Relaxed structures from a DFT study of S on Si's site at the extrinsic stacking fault on (111) in SiC (F-43m)

They can include metastable forms and reference structures, such as a clean host or a free molecule. Learned potentials proposed many of the starting structures, and made any amorphous part.

A guest at one site (C120SSi119), relaxed in r2SCAN:
240
Lattice="9.2414 -5.3355 0 0 10.671 0 0 0 25.1666" pbc="T T T"
C 7.691 -2.664 1.878
C 3.07 0.004 1.88
C 6.15 0.004 1.877
C 9.232 0.004 1.878
C 1.53 2.671 1.88
C 4.611 2.671 1.88
C 7.692 2.671 1.881
C 3.072 5.34 1.881
C 6.152 5.338 1.881
C 9.231 5.338 1.881
C 1.532 8.007 1.881
C 4.612 8.007 1.881
Si 9.23 -3.553 2.508
Si 4.61 -0.885 2.507
Si 7.689 -0.884 2.504
Si 3.07 1.783 2.508
Si 6.15 1.782 2.507
Si 9.232 1.781 2.508
Si 4.611 4.45 2.51
Si 7.691 4.449 2.511
Si 1.53 4.451 2.508
Si 3.071 7.119 2.511
Si 6.152 7.117 2.508
Si 1.531 9.785 2.51
C 9.227 -3.551 4.393
C 1.528 -0.883 4.398
C 4.608 -0.883 4.395
C 7.684 -0.881 4.385
C 3.067 1.784 4.395
C 6.148 1.783 4.395
C 9.23 1.783 4.395
C 7.688 4.449 4.4
C 1.526 4.453 4.393
C 4.607 4.45 4.398
C 3.069 7.121 4.4
C 6.149 7.118 4.395
Si 3.069 -1.77 5.026
Si 6.149 -1.774 5.02
Si 9.222 -1.77 5.018
Si 1.524 0.9 5.025
Si 4.607 0.895 5.018
Si 7.689 0.894 5.02
Si 3.062 3.563 5.025
Si 6.146 3.56 5.026
Si 9.23 3.561 5.025
Si 1.528 6.23 5.026
Si 4.61 6.229 5.025
Si 7.689 6.229 5.026
C 3.071 -1.766 6.924
C 6.146 -1.775 6.906
C 9.218 -1.767 6.888
C 1.523 0.903 6.91
C 4.608 0.894 6.913
C 7.689 0.897 6.906
C 3.058 3.562 6.91
C 6.144 3.556 6.924
C 9.23 3.562 6.912
C 1.53 6.232 6.914
C 4.609 6.229 6.912
C 7.688 6.227 6.914
Si 9.232 -5.329 7.54
Si 4.614 -2.665 7.542
Si 7.691 -2.66 7.538
Si 3.057 0.024 7.513
Si 6.159 -0.001 7.534
Si 9.228 0.002 7.537
Si 4.586 2.673 7.513
Si 7.694 2.669 7.542
Si 3.069 5.337 7.54
Si 6.147 5.338 7.54
Si 1.53 8.011 7.54
Si 1.51 2.683 7.574
C 9.231 -5.328 9.427
C 7.67 -2.679 9.424
C 3.107 -0.043 9.424
C 6.177 -0.011 9.417
C 9.233 0.029 9.424
C 1.431 2.729 9.384
C 4.669 2.663 9.424
C 7.713 2.674 9.428
C 3.066 5.338 9.427
C 6.147 5.315 9.429
C 1.549 8.023 9.429
C 4.62 7.986 9.428
Si 7.714 -0.899 10.044
Si 0.012 1.807 10.028
Si 1.52 4.419 10.028
Si 4.663 -0.915 10.07
Si 6.202 1.752 10.07
Si 7.699 4.446 10.058
Si 4.591 4.462 10.066
Si 0.006 7.123 10.054
Si 3.078 7.113 10.057
Si 6.154 7.102 10.054
Si 1.51 9.796 10.066
S 3.564 1.497 10.243
C 9.24 -3.565 11.935
C 7.71 -0.897 11.944
C 1.544 4.448 11.935
C 1.55 -0.887 11.955
C 4.639 -0.915 11.959
C 3.131 1.748 11.961
C 6.191 1.772 11.959
C 4.622 4.434 11.955
C 7.709 4.441 11.953
C 0.013 7.114 11.951
C 3.087 7.107 11.953
C 6.166 7.1 11.951
Si 1.526 2.674 12.521
Si 7.708 -2.676 12.567
Si 3.106 -0.055 12.605
Si 0.004 0.004 12.573
Si 6.178 -0.012 12.579
Si 4.68 2.67 12.605
Si 7.724 2.666 12.582
Si 0.009 5.331 12.567
Si 3.077 5.327 12.573
Si 6.17 5.329 12.576
Si 1.549 7.995 12.576
Si 4.632 7.981 12.582
C 1.56 2.654 14.43
C 7.709 -2.675 14.457
C 0.007 -0.005 14.461
C 3.091 -0.009 14.473
C 6.171 -0.008 14.465
C 4.632 2.66 14.473
C 7.713 2.663 14.468
C 0.009 5.329 14.457
C 3.087 5.329 14.461
C 6.168 5.327 14.464
C 1.549 7.998 14.464
C 4.629 7.993 14.468
Si 7.708 -4.451 15.094
Si 6.171 -1.787 15.096
Si 1.545 0.885 15.089
Si 4.634 0.879 15.102
Si 7.712 0.882 15.096
Si 0.012 3.548 15.08
Si 3.085 3.552 15.089
Si 6.176 3.554 15.103
Si 1.546 6.218 15.094
Si 4.627 6.215 15.098
Si 0.01 8.889 15.098
Si 3.089 8.878 15.103
C 6.167 -1.784 16.988
C 1.546 0.886 16.983
C 4.627 0.884 16.99
C 7.707 0.884 16.988
C 0.009 3.55 16.978
C 3.084 3.551 16.983
C 6.167 3.552 16.991
C 1.545 6.22 16.987
C 4.625 6.218 16.99
C 7.706 6.22 16.987
C 0.006 8.889 16.99
C 3.086 8.887 16.991
Si 7.708 -2.673 17.611
Si 0.005 -0.004 17.613
Si 3.084 -0.004 17.615
Si 6.167 -0.006 17.616
Si 1.545 2.663 17.612
Si 4.624 2.663 17.615
Si 7.707 2.662 17.616
Si 0.006 5.329 17.611
Si 3.084 5.33 17.613
Si 6.166 5.331 17.616
Si 1.544 7.998 17.616
Si 4.627 7.997 17.616
C 7.704 -2.67 19.499
C 3.081 -0.003 19.5
C 6.163 -0.003 19.501
C 1.542 2.665 19.499
C 4.622 2.665 19.5
C 7.703 2.664 19.501
C 0.002 5.331 19.499
C 3.082 5.332 19.5
C 6.163 5.333 19.502
C 1.542 8 19.502
C 4.623 8 19.501
C 0.002 10.669 19.5
Si 4.621 -0.892 20.129
Si 7.703 -0.892 20.129
Si 0.001 1.776 20.129
Si 3.081 1.776 20.129
Si 6.162 1.776 20.129
Si 1.541 4.443 20.129
Si 4.622 4.444 20.13
Si 7.703 4.444 20.13
Si 0.001 7.11 20.129
Si 3.082 7.111 20.13
Si 6.163 7.112 20.129
Si 1.541 9.779 20.13
C 9.239 -3.558 22.016
C 4.618 -0.89 22.016
C 7.699 -0.89 22.015
C 3.078 1.778 22.016
C 6.158 1.778 22.016
C 9.239 1.777 22.016
C 1.538 4.445 22.016
C 4.619 4.445 22.016
C 7.699 4.445 22.016
C 3.079 7.113 22.016
C 6.159 7.113 22.016
C 1.538 9.781 22.016
Si 6.158 -1.779 22.644
Si 9.239 -1.779 22.644
Si 1.537 0.889 22.645
Si 4.617 0.889 22.644
Si 7.698 0.889 22.644
Si 3.078 3.557 22.645
Si 6.158 3.556 22.645
Si 9.239 3.556 22.645
Si 1.538 6.224 22.645
Si 4.618 6.224 22.645
Si 7.699 6.224 22.645
Si 3.078 8.892 22.645
C 6.155 -1.777 24.531
C 9.235 -1.777 24.531
C 1.534 0.89 24.532
C 4.614 0.891 24.53
C 7.695 0.891 24.531
C 3.074 3.559 24.532
C 6.155 3.558 24.532
C 9.236 3.558 24.532
C 1.535 6.226 24.531
C 4.615 6.226 24.532
C 7.695 6.226 24.531
C 3.075 8.894 24.532
Si 7.695 -2.666 25.159
Si 3.074 0.002 25.16
Si 6.153 0.002 25.158
Si 9.235 0.002 25.159
Si 1.533 2.67 25.16
Si 4.614 2.67 25.16
Si 7.695 2.669 25.16
Si 3.074 5.338 25.161
Si 6.155 5.337 25.16
Si 9.235 5.336 25.161
Si 1.534 8.005 25.16
Si 4.615 8.005 25.16

A guest at one site (C120SSi119), relaxed in r2SCAN:
240
Lattice="9.2414 -5.3355 0 0 10.671 0 0 0 25.1666" pbc="T T T"
C 4.628 -2.664 1.879
C 7.709 -2.664 1.879
C 0.01 0.005 1.875
C 3.089 0.004 1.878
C 6.17 0.003 1.879
C 1.549 2.672 1.878
C 4.629 2.672 1.878
C 7.71 2.672 1.876
C 0.008 5.339 1.879
C 3.088 5.341 1.879
C 6.169 5.34 1.876
C 1.548 8.007 1.879
Si 6.169 -3.553 2.506
Si 1.549 -0.884 2.505
Si 4.629 -0.885 2.508
Si 7.71 -0.886 2.508
Si 0.009 1.783 2.505
Si 3.09 1.783 2.506
Si 6.171 1.783 2.506
Si 1.549 4.45 2.508
Si 4.63 4.451 2.506
Si 7.712 4.452 2.502
Si 0.008 7.118 2.506
Si 3.088 7.119 2.508
C 6.171 -3.552 4.393
C 1.552 -0.883 4.393
C 4.631 -0.882 4.396
C 7.714 -0.886 4.398
C 0.012 1.784 4.393
C 3.093 1.785 4.393
C 6.174 1.785 4.39
C 1.552 4.451 4.396
C 4.634 4.454 4.39
C 7.717 4.455 4.383
C 0.01 7.119 4.393
C 3.09 7.122 4.398
Si 7.712 -4.441 5.018
Si 3.091 -1.769 5.024
Si 6.171 -1.774 5.023
Si 1.553 0.896 5.016
Si 4.636 0.9 5.023
Si 7.712 0.895 5.024
Si 0.014 3.56 5.024
Si 3.098 3.563 5.023
Si 6.179 3.567 5.016
Si 1.55 6.23 5.023
Si 4.631 6.23 5.024
Si 0.011 8.898 5.018
C 7.712 -4.438 6.904
C 3.089 -1.765 6.922
C 6.171 -1.773 6.91
C 1.552 0.895 6.911
C 4.637 0.903 6.908
C 7.713 0.892 6.912
C 0.016 3.556 6.922
C 3.101 3.563 6.908
C 6.184 3.569 6.885
C 1.551 6.23 6.91
C 4.629 6.233 6.912
C 0.013 8.897 6.904
Si 4.63 -2.66 7.538
Si 7.707 -2.666 7.54
Si 0.001 0 7.532
Si 3.102 0.025 7.511
Si 6.169 0.007 7.538
Si 1.573 2.673 7.511
Si 7.71 2.676 7.535
Si 0.012 5.338 7.538
Si 3.091 5.338 7.538
Si 6.173 5.338 7.535
Si 1.545 8.007 7.54
Si 4.65 2.684 7.572
C 7.688 -2.661 9.426
C 4.611 -2.648 9.427
C 3.053 -0.042 9.422
C 6.171 0.008 9.425
C 1.491 2.664 9.422
C 4.729 2.729 9.382
C 7.731 2.658 9.422
C 0.013 5.316 9.427
C 3.093 5.339 9.425
C 9.225 5.325 9.414
C 6.168 5.365 9.422
C 1.54 7.987 9.426
Si 6.147 1.808 10.025
Si 4.64 4.419 10.025
Si 7.687 4.438 10.042
Si 9.199 -3.583 10.068
Si 6.154 -3.547 10.052
Si 4.649 -0.874 10.064
Si 7.703 -0.889 10.055
Si 1.568 4.462 10.064
Si 0.006 7.102 10.052
Si 3.082 7.114 10.055
Si 1.497 9.757 10.068
S 2.594 1.497 10.242
C 6.161 1.772 11.933
C 9.235 1.765 11.949
C 4.615 4.449 11.933
C 7.691 4.44 11.942
C 6.147 7.114 11.949
C 9.211 -3.563 11.957
C 4.61 -0.887 11.953
C 7.693 -0.894 11.951
C 3.029 1.748 11.959
C 1.538 4.434 11.953
C 3.073 7.108 11.951
C 1.521 9.757 11.957
Si 4.634 2.675 12.519
Si 7.677 -2.668 12.58
Si 3.054 -0.055 12.603
Si 6.156 0.005 12.571
Si 9.231 -0.006 12.574
Si 1.48 2.671 12.603
Si 7.693 2.66 12.564
Si 3.083 5.328 12.571
Si 6.151 5.331 12.564
Si 9.224 5.325 12.576
Si 1.528 7.982 12.58
Si 4.611 7.996 12.574
C 4.599 2.655 14.428
C 7.688 -2.672 14.466
C 3.069 -0.008 14.471
C 6.153 -0.004 14.459
C 9.234 -0.007 14.462
C 1.528 2.661 14.471
C 7.692 2.661 14.455
C 3.073 5.329 14.459
C 6.151 5.33 14.455
C 9.23 5.328 14.463
C 1.531 7.993 14.466
C 4.611 7.999 14.462
Si 6.15 -1.782 15.096
Si 9.225 -1.781 15.101
Si 1.525 0.88 15.1
Si 4.614 0.886 15.087
Si 7.693 0.885 15.092
Si 6.148 3.549 15.078
Si 9.23 3.549 15.094
Si 3.075 3.552 15.087
Si 1.533 6.216 15.096
Si 4.613 6.219 15.092
Si 7.689 6.218 15.094
Si 3.071 8.879 15.101
C 6.154 -1.782 16.988
C 9.234 -1.783 16.989
C 1.533 0.884 16.988
C 4.614 0.886 16.981
C 7.695 0.885 16.985
C 3.075 3.552 16.981
C 6.151 3.551 16.976
C 9.234 3.552 16.986
C 1.534 6.219 16.988
C 4.615 6.221 16.985
C 7.694 6.22 16.986
C 3.074 8.888 16.989
Si 7.694 -2.672 17.614
Si 3.076 -0.004 17.613
Si 6.155 -0.003 17.611
Si 9.235 -0.003 17.614
Si 1.535 2.664 17.613
Si 4.615 2.664 17.61
Si 7.693 2.664 17.609
Si 3.076 5.331 17.611
Si 6.154 5.33 17.609
Si 9.234 5.331 17.614
Si 1.533 7.998 17.614
Si 4.615 7.999 17.614
C 7.698 -2.67 19.499
C 3.078 -0.002 19.498
C 6.158 -0.002 19.498
C 9.238 -0.002 19.5
C 1.538 2.666 19.498
C 4.618 2.666 19.497
C 7.697 2.666 19.496
C 3.078 5.333 19.498
C 6.158 5.332 19.496
C 9.239 5.333 19.499
C 1.537 8.001 19.499
C 4.618 8.001 19.5
Si 9.239 -3.559 20.127
Si 4.619 -0.891 20.128
Si 7.698 -0.891 20.128
Si 3.079 1.777 20.127
Si 6.158 1.777 20.127
Si 9.238 1.777 20.127
Si 1.538 4.445 20.128
Si 4.619 4.444 20.127
Si 7.699 4.444 20.127
Si 3.078 7.112 20.128
Si 6.159 7.111 20.127
Si 1.538 9.78 20.127
C 6.162 -3.558 22.014
C 1.541 -0.889 22.014
C 4.622 -0.89 22.014
C 7.702 -0.89 22.014
C 0.001 1.779 22.014
C 3.082 1.779 22.014
C 6.162 1.778 22.014
C 1.541 4.446 22.014
C 4.622 4.446 22.014
C 7.702 4.446 22.013
C 0 7.114 22.014
C 3.081 7.114 22.014
Si 7.703 -4.446 22.642
Si 3.082 -1.778 22.643
Si 6.162 -1.779 22.643
Si 1.542 0.89 22.642
Si 4.623 0.889 22.643
Si 7.702 0.889 22.643
Si 0.001 3.557 22.643
Si 3.082 3.557 22.643
Si 6.162 3.557 22.642
Si 1.541 6.225 22.643
Si 4.622 6.225 22.643
Si 0.002 8.893 22.642
C 7.706 -4.444 24.528
C 3.085 -1.777 24.529
C 6.165 -1.777 24.53
C 1.546 0.892 24.528
C 4.626 0.891 24.53
C 7.706 0.891 24.529
C 0.004 3.559 24.529
C 3.085 3.559 24.53
C 6.166 3.559 24.528
C 1.544 6.227 24.53
C 4.625 6.227 24.529
C 0.005 8.895 24.528
Si 4.625 -2.666 25.158
Si 7.706 -2.666 25.158
Si 0.006 0.003 25.156
Si 3.086 0.002 25.158
Si 6.166 0.002 25.159
Si 1.546 2.67 25.158
Si 4.626 2.67 25.158
Si 7.706 2.67 25.157
Si 0.005 5.337 25.158
Si 3.085 5.338 25.159
Si 6.166 5.338 25.157
Si 1.545 8.006 25.158

A guest at one site (C120SSi119), relaxed in r2SCAN:
240
Lattice="9.2414 -5.3355 0 0 10.671 0 0 0 25.1666" pbc="T T T"
C 7.698 -2.669 1.878
C 3.076 -0.002 1.878
C 6.158 -0.002 1.879
C 9.239 -0.003 1.877
C 1.537 2.665 1.878
C 4.616 2.665 1.881
C 7.698 2.666 1.879
C 3.078 5.334 1.879
C 6.158 5.334 1.879
C 9.238 5.334 1.878
C 1.537 8.001 1.878
C 4.617 8.002 1.877
Si 9.238 -3.559 2.506
Si 4.618 -0.89 2.506
Si 7.699 -0.891 2.506
Si 3.077 1.776 2.508
Si 6.158 1.777 2.507
Si 9.239 1.776 2.506
Si 1.538 4.444 2.506
Si 4.618 4.445 2.507
Si 7.699 4.445 2.506
Si 3.078 7.113 2.506
Si 6.158 7.113 2.506
Si 1.537 9.78 2.506
C 6.16 -3.557 4.393
C 9.24 -3.558 4.394
C 4.62 -0.89 4.394
C 7.7 -0.89 4.393
C 3.079 1.778 4.395
C 6.16 1.778 4.394
C 1.539 4.445 4.394
C 4.62 4.446 4.394
C 7.7 4.446 4.394
C -0.001 7.113 4.393
C 3.08 7.114 4.393
C 1.539 9.781 4.394
Si 7.7 -4.447 5.022
Si 3.08 -1.779 5.022
Si 6.16 -1.779 5.022
Si 1.539 0.889 5.022
Si 4.62 0.889 5.022
Si 7.701 0.889 5.022
Si -0.001 3.557 5.022
Si 3.08 3.557 5.022
Si 6.161 3.557 5.022
Si 1.54 6.224 5.022
Si 4.62 6.225 5.022
Si -0.001 8.892 5.022
C 7.702 -4.446 6.909
C 3.082 -1.778 6.909
C 6.162 -1.777 6.909
C 1.541 0.89 6.909
C 4.622 0.89 6.909
C 7.703 0.891 6.909
C 0.001 3.558 6.909
C 3.082 3.558 6.909
C 6.163 3.558 6.91
C 1.542 6.225 6.909
C 4.623 6.225 6.909
C 0.001 8.893 6.909
Si 4.623 -2.667 7.536
Si 7.703 -2.667 7.537
Si 0.002 0.001 7.537
Si 3.082 0.001 7.537
Si 6.163 0.001 7.537
Si 1.542 2.669 7.537
Si 4.623 2.669 7.537
Si 7.703 2.669 7.537
Si 0.002 5.337 7.536
Si 3.083 5.337 7.537
Si 6.163 5.336 7.537
Si 1.542 8.004 7.537
C 4.625 -2.666 9.423
C 7.705 -2.666 9.424
C 0.003 0.002 9.424
C 3.084 0.002 9.423
C 6.166 0.003 9.423
C 1.544 2.67 9.423
C 4.625 2.67 9.424
C 7.705 2.67 9.425
C 0.003 5.338 9.423
C 3.085 5.338 9.423
C 6.165 5.337 9.425
C 1.543 8.005 9.424
Si 6.165 -3.555 10.056
Si 1.544 -0.887 10.056
Si 4.626 -0.887 10.054
Si 7.706 -0.888 10.056
Si 0.004 1.78 10.056
Si 3.085 1.781 10.055
Si 6.165 1.781 10.058
Si 4.625 4.449 10.058
Si 7.706 4.449 10.058
Si 1.545 4.45 10.054
Si 0.003 7.116 10.056
Si 3.084 7.117 10.056
C 6.166 -3.555 11.95
C 1.546 -0.886 11.949
C 4.63 -0.887 11.943
C 7.708 -0.888 11.95
C 0.006 1.782 11.949
C 3.086 1.781 11.945
C 1.547 4.453 11.943
C 0.005 7.118 11.95
C 3.085 7.119 11.95
C 6.167 1.782 11.952
C 4.627 4.45 11.952
C 7.709 4.451 11.954
Si 4.627 -2.663 12.574
Si 7.708 -2.666 12.573
Si 0.011 0.006 12.579
Si 3.091 0.002 12.572
Si 6.167 0.002 12.575
Si 1.547 2.675 12.572
Si 4.623 2.669 12.576
Si 7.707 2.671 12.577
Si 0.007 5.338 12.574
Si 3.085 5.34 12.575
Si 6.167 5.339 12.577
Si 1.545 8.008 12.573
C 3.096 -0.002 14.445
C 1.546 2.682 14.445
C 4.628 -2.664 14.461
C 7.71 -2.668 14.465
C 0.023 0.013 14.473
C 6.172 0.002 14.46
C 4.624 2.669 14.46
C 7.711 2.675 14.47
C 0.007 5.34 14.461
C 3.087 5.344 14.46
C 6.172 5.341 14.47
C 1.544 8.011 14.465
Si 7.727 -4.448 15.074
Si 3.09 -1.766 15.091
Si 6.169 -1.778 15.09
Si 1.583 0.914 15.127
Si 4.626 0.888 15.098
Si 7.709 0.889 15.096
Si 0.016 3.559 15.091
Si 3.082 3.562 15.098
Si 6.16 3.556 15.094
Si 1.545 6.232 15.09
Si 4.624 6.232 15.096
Si 0.011 8.916 15.074
C 1.691 0.976 16.928
C 3.095 -1.764 16.984
C 6.181 -1.799 16.985
C 4.662 0.88 16.989
C 7.709 0.877 16.989
C 9.211 3.529 16.999
C 0.02 3.563 16.984
C 3.093 3.597 16.989
C 6.151 3.551 16.984
C 4.614 6.237 16.989
C 7.662 6.212 16.999
C 1.533 6.252 16.985
Si 4.628 -2.663 17.612
Si 7.735 -2.648 17.619
Si 3.078 0.033 17.588
Si 6.177 -0.01 17.611
Si 1.568 2.649 17.588
Si 7.66 2.642 17.632
Si 4.611 2.662 17.605
Si 0.008 5.34 17.612
Si 6.118 5.312 17.632
Si 3.08 5.354 17.611
Si 1.575 8.023 17.619
S 8.82 5.092 17.797
C 4.62 -2.667 19.499
C 7.704 -2.673 19.498
C 3.086 0.002 19.491
C 6.163 -0.01 19.5
C 7.69 2.649 19.513
C 1.545 2.671 19.491
C 4.616 2.665 19.499
C 0.001 5.334 19.499
C 3.073 5.342 19.5
C 6.139 5.335 19.513
C 9.206 5.315 19.54
C 1.537 8.008 19.498
Si 1.57 -0.892 20.116
Si 4.619 -0.889 20.123
Si 7.702 -0.888 20.128
Si 0.013 1.806 20.116
Si 3.076 1.776 20.123
Si 6.148 1.765 20.134
Si 9.236 1.772 20.13
Si 1.539 4.445 20.123
Si 4.603 4.442 20.134
Si 7.651 4.417 20.144
Si 3.082 7.114 20.128
Si 6.153 7.112 20.13
C 9.235 -3.571 22.002
C 4.614 -0.892 22.013
C 7.697 -0.894 22.014
C 3.074 1.775 22.014
C 6.151 1.772 22.02
C 9.237 1.775 22.015
C 1.534 4.442 22.013
C 4.61 4.441 22.02
C 7.682 4.435 22.027
C 3.074 7.113 22.014
C 6.156 7.112 22.015
C 1.525 9.783 22.002
Si 6.155 -1.781 22.643
Si 9.236 -1.784 22.638
Si 1.536 0.887 22.638
Si 4.612 0.885 22.645
Si 7.695 0.885 22.643
Si 3.072 3.552 22.645
Si 9.23 3.552 22.641
Si 1.535 6.22 22.643
Si 4.614 6.221 22.643
Si 7.691 6.217 22.641
Si 3.073 8.89 22.638
Si 6.146 3.548 22.653
C 6.156 -1.781 24.53
C 9.237 -1.785 24.526
C 1.534 0.886 24.527
C 4.615 0.886 24.532
C 7.697 0.886 24.53
C 3.074 3.553 24.532
C 6.152 3.552 24.537
C 9.237 3.554 24.529
C 1.536 6.221 24.53
C 4.616 6.223 24.53
C 7.696 6.222 24.529
C 3.073 8.891 24.526
Si 7.696 -2.671 25.157
Si 3.075 -0.002 25.158
Si 6.156 -0.002 25.158
Si 9.237 -0.004 25.156
Si 1.535 2.664 25.158
Si 4.614 2.664 25.162
Si 7.696 2.665 25.159
Si 3.076 5.332 25.158
Si 6.156 5.333 25.159
Si 9.236 5.332 25.157
Si 1.535 8 25.157
Si 4.615 8.002 25.156

A guest at one site (C120SSi119), relaxed in r2SCAN:
240
Lattice="9.2414 -5.3355 0 0 10.671 0 0 0 25.1666" pbc="T T T"
Si 4.628 -2.672 0.01
Si 7.704 -2.665 0.008
Si 0 0 0.009
Si 3.082 -0.003 0.008
Si 6.161 0 -0.001
Si 1.538 2.67 0.008
Si 4.613 2.663 0.01
Si 7.697 2.668 0.008
Si 0 5.344 0.01
Si 3.081 5.336 -0.001
Si 6.159 5.332 0.008
Si 1.544 8.004 0.008
C 4.626 -2.671 1.895
C 7.702 -2.666 1.894
C 0 0 1.895
C 3.082 -0.001 1.894
C 6.161 0 1.887
C 1.54 2.669 1.894
C 4.615 2.665 1.895
C 7.7 2.667 1.894
C 0 5.342 1.895
C 3.08 5.335 1.887
C 6.16 5.335 1.894
C 1.542 8.003 1.894
Si 6.164 -3.558 2.517
Si 1.541 -0.89 2.515
Si 4.623 -0.891 2.514
Si 7.701 -0.887 2.513
Si 0 1.779 2.515
Si 3.078 1.777 2.517
Si 6.159 1.778 2.513
Si 1.54 4.449 2.514
Si 4.619 4.445 2.513
Si 7.701 4.446 2.515
Si 0 7.117 2.517
Si 3.082 7.113 2.513
C 6.162 -3.558 4.403
C 1.541 -0.889 4.402
C 4.622 -0.89 4.401
C 7.701 -0.888 4.401
C 0 1.779 4.402
C 3.079 1.778 4.403
C 6.16 1.778 4.401
C 1.54 4.447 4.401
C 4.62 4.446 4.401
C 7.701 4.446 4.402
C 0 7.115 4.403
C 3.081 7.114 4.401
Si 7.701 -4.447 5.024
Si 3.081 -1.779 5.022
Si 6.161 -1.779 5.022
Si 1.54 0.889 5.024
Si 4.62 0.889 5.022
Si 7.701 0.89 5.023
Si 0 3.558 5.022
Si 3.08 3.557 5.022
Si 6.161 3.557 5.022
Si 1.54 6.225 5.022
Si 4.621 6.225 5.023
Si 0 8.893 5.024
C 7.701 -4.446 6.911
C 3.081 -1.779 6.91
C 6.161 -1.778 6.91
C 1.54 0.889 6.911
C 4.621 0.889 6.91
C 7.701 0.889 6.91
C 0 3.557 6.91
C 3.081 3.557 6.91
C 6.161 3.557 6.91
C 1.54 6.224 6.91
C 4.62 6.225 6.91
C 0 8.892 6.911
Si 4.621 -2.668 7.531
Si 7.701 -2.667 7.531
Si 0 0 7.53
Si 3.081 0 7.53
Si 6.161 0 7.531
Si 1.541 2.668 7.53
Si 4.621 2.668 7.531
Si 7.701 2.667 7.53
Si 0 5.336 7.531
Si 3.081 5.336 7.531
Si 6.16 5.336 7.53
Si 1.541 8.002 7.531
C 4.621 -2.668 9.419
C 7.7 -2.666 9.418
C 0 0 9.416
C 3.083 0 9.418
C 6.161 0 9.418
C 1.542 2.67 9.418
C 4.62 2.667 9.419
C 7.7 2.666 9.418
C 0 5.336 9.419
C 3.08 5.335 9.418
C 6.159 5.336 9.418
C 1.541 8.001 9.418
Si 6.161 -3.557 10.045
Si 1.543 -0.891 10.038
Si 4.623 -0.891 10.045
Si 7.701 -0.887 10.045
Si 0 1.781 10.038
Si 3.081 1.779 10.045
Si 6.159 1.777 10.045
Si 1.54 4.449 10.045
Si 4.618 4.445 10.045
Si 7.699 4.445 10.038
Si 0 7.114 10.045
Si 3.083 7.112 10.045
C 6.161 -3.558 11.939
C 1.544 -0.892 11.927
C 4.625 -0.892 11.939
C 7.701 -0.884 11.939
C 0 1.783 11.927
C 3.079 1.778 11.939
C 6.156 1.776 11.939
C 4.616 4.443 11.939
C 7.697 4.444 11.927
C 1.54 4.451 11.939
C 0 7.115 11.939
C 3.085 7.111 11.939
Si 7.703 -2.662 12.55
Si 0 0 12.522
Si 7.695 2.666 12.55
Si 6.156 5.331 12.55
Si 1.546 8.001 12.55
Si 4.623 -2.669 12.565
Si 3.085 -0.005 12.55
Si 6.161 0 12.567
Si 1.538 2.674 12.55
Si 4.618 2.666 12.565
Si 0 5.338 12.565
Si 3.08 5.335 12.567
C 7.703 -2.66 14.436
C -0.001 0 14.4
C 3.085 -0.006 14.437
C 1.537 2.675 14.437
C 7.692 2.666 14.436
C 6.155 5.329 14.436
C 1.548 8.001 14.436
C 4.623 -2.67 14.457
C 6.16 0 14.46
C 4.617 2.666 14.457
C -0.001 5.339 14.457
C 3.08 5.335 14.46
Si 7.697 -4.445 15.008
Si 1.542 0.89 15.01
Si 0 8.889 15.008
Si 3.082 -1.78 15.081
Si 6.164 -1.782 15.087
Si 4.616 0.887 15.087
Si 7.701 0.894 15.087
Si -0.001 3.559 15.081
Si 3.076 3.554 15.088
Si 6.158 3.555 15.081
Si 1.539 6.229 15.087
Si 4.624 6.222 15.087
C 1.494 0.863 16.904
C 7.742 6.2 16.901
C -0.001 8.94 16.901
C 6.177 -1.795 16.985
C 9.24 -1.773 16.98
C 4.597 0.882 16.985
C 7.706 0.911 16.985
C 3.062 3.54 16.985
C 6.155 3.553 16.979
C 1.534 6.247 16.985
C 4.642 6.218 16.985
C 3.085 8.889 16.98
S 9.237 5.333 17.413
Si 4.63 -2.674 17.625
Si 7.724 -2.663 17.636
Si 3.071 -0.024 17.637
Si 6.16 -0.001 17.625
Si 1.515 2.672 17.637
Si 4.61 2.662 17.625
Si 7.684 2.685 17.636
Si -0.001 5.346 17.625
Si 3.08 5.335 17.625
Si 6.168 5.312 17.636
Si 1.556 8.021 17.637
C 4.623 -2.669 19.506
C 7.711 -2.678 19.51
C 3.067 -0.004 19.511
C 6.161 0 19.505
C 1.531 2.658 19.511
C 4.618 2.666 19.506
C 7.705 2.682 19.51
C 0 5.338 19.506
C 3.081 5.336 19.505
C 6.176 5.332 19.51
C 1.536 8.017 19.511
C 0.003 0.001 19.87
Si 6.168 -3.561 20.141
Si 4.617 -0.89 20.143
Si 7.704 -0.893 20.142
Si 3.073 1.774 20.142
Si 6.162 1.784 20.142
Si 1.537 4.443 20.143
Si 4.626 4.445 20.142
Si 0 7.122 20.141
Si 3.079 7.119 20.142
Si 1.525 -0.88 20.209
Si 0.001 1.76 20.209
Si 7.719 4.456 20.208
C 6.166 -3.56 22.026
C 4.624 -0.893 22.027
C 7.703 -0.884 22.027
C 3.075 1.775 22.026
C 6.156 1.778 22.027
C 4.618 4.442 22.027
C 1.539 4.451 22.027
C 0 7.12 22.026
C 3.085 7.113 22.027
C 1.573 -0.909 22.087
C -0.001 1.816 22.087
C 7.669 4.428 22.087
Si 7.706 -4.449 22.674
Si 3.095 -1.787 22.683
Si 6.165 -1.78 22.654
Si 1.535 0.886 22.674
Si 4.617 0.886 22.654
Si 7.7 0.894 22.654
Si 6.148 3.549 22.682
Si 0 3.574 22.683
Si 3.076 3.556 22.654
Si 1.541 6.229 22.654
Si 4.624 6.222 22.654
Si 0 8.898 22.674
C 6.164 -1.78 24.542
C 4.618 0.887 24.542
C 7.7 0.893 24.542
C 3.077 3.556 24.542
C 1.541 6.228 24.542
C 4.623 6.222 24.542
C 7.699 -4.445 24.557
C 3.094 -1.786 24.564
C 1.542 0.89 24.557
C 6.148 3.549 24.563
C 0 3.572 24.564
C 0 8.89 24.557
